Relaxed crystal structures

Hf5Al3 (I4/mcm), relaxed in PBEsol:
{"group": "I4/mcm", "cell": {"a": 10.781, "c": 5.33}, "sites": [["Hf", "4b", 0, 0.5, 0.25], ["Hf", "16k", 0.0775, 0.2207, 0], ["Al", "4a", 0, 0, 0.25], ["Al", "8h", 0.1645, 0.6645, 0]]}
